Relaxed surfaces of RbPt2Zn3 (Cmcm)

Miller indices refer to the conventional cell with roughly a = 11.4 Å, b = 8.1 Å, c = 5.5 Å. A slab's termination, or an adsorbate's site, needn't be the most stable one. Unless it was free, the lattice is the bulk crystal's, which may come from another functional.

A (100) slab with H added as an adsorbate (1 H, 8 Pt, 4 Rb and 12 Zn atoms), relaxed in RPBE with the first 16 atoms held:
25
Lattice="5.6898 0 0 0 8.1958 0 0 0 27.4256" pbc="T T F"
Rb 1.422 6.416 6.522
Zn 4.267 4.075 6.952
Pt 0.013 4.144 9.089
Pt 2.832 4.144 9.089
Zn 1.422 1.957 9.188
Zn 4.267 6.281 9.396
Zn 4.267 2.072 9.579
Zn 1.422 6.123 9.903
Pt 0.009 0.049 10.317
Pt 2.836 0.049 10.317
Rb 1.422 3.008 12.342
Zn 4.267 0.364 12.458
Zn 1.422 7.832 12.468
Rb 4.267 5.188 12.583
Pt 2.854 8.147 14.608
Pt 5.68 8.147 14.608
Zn 4.267 2.124 14.967
Zn 1.422 6.165 15.43
Zn 1.422 1.875 15.557
Zn 4.267 6.236 15.71
Pt 0.038 4.04 16.048
Pt 2.807 4.04 16.048
H 4.267 3.966 17.011
Rb 4.267 1.051 18.184
Zn 1.422 3.814 18.225

A (100) slab with H added as an adsorbate (1 H, 8 Pt, 4 Rb and 12 Zn atoms), relaxed in RPBE with the first 16 atoms held:
25
Lattice="5.6898 0 0 0 8.1958 0 0 0 27.4256" pbc="T T F"
Rb 1.422 6.416 6.522
Zn 4.267 4.075 6.952
Pt 0.013 4.144 9.089
Pt 2.832 4.144 9.089
Zn 1.422 1.957 9.188
Zn 4.267 6.281 9.396
Zn 4.267 2.072 9.579
Zn 1.422 6.123 9.903
Pt 0.009 0.049 10.317
Pt 2.836 0.049 10.317
Rb 1.422 3.008 12.342
Zn 4.267 0.364 12.458
Zn 1.422 7.832 12.468
Rb 4.267 5.188 12.583
Pt 2.854 8.147 14.608
Pt 5.68 8.147 14.608
Zn 4.267 2.089 14.904
Zn 1.422 1.916 15.534
Zn 1.422 6.154 15.458
Zn 4.267 6.269 15.77
Pt 2.895 4.055 15.852
Pt 5.64 4.056 15.852
Zn 1.423 4.026 17.872
Rb 4.266 1.646 18.284
H 1.425 3.632 19.418

A (100) slab (8 Pt, 4 Rb and 12 Zn atoms), relaxed in RPBE with the first 16 atoms held:
24
Lattice="5.6898 0 0 0 8.1958 0 0 0 27.4256" pbc="T T F"
Rb 1.422 6.416 6.522
Zn 4.267 4.075 6.952
Pt 0.013 4.144 9.089
Pt 2.832 4.144 9.089
Zn 1.422 1.957 9.188
Zn 4.267 6.281 9.396
Zn 4.267 2.072 9.579
Zn 1.422 6.123 9.903
Pt 0.009 0.049 10.317
Pt 2.836 0.049 10.317
Rb 1.422 3.008 12.342
Zn 4.267 0.364 12.458
Zn 1.422 7.832 12.468
Rb 4.267 5.188 12.583
Pt 2.854 8.147 14.608
Pt 5.68 8.147 14.608
Zn 4.267 2.078 15.004
Zn 1.422 6.122 15.347
Zn 1.422 1.919 15.519
Zn 4.267 6.237 15.731
Pt 2.86 4.051 15.833
Pt 5.675 4.052 15.834
Zn 1.423 4.08 17.972
Rb 4.266 1.725 18.373
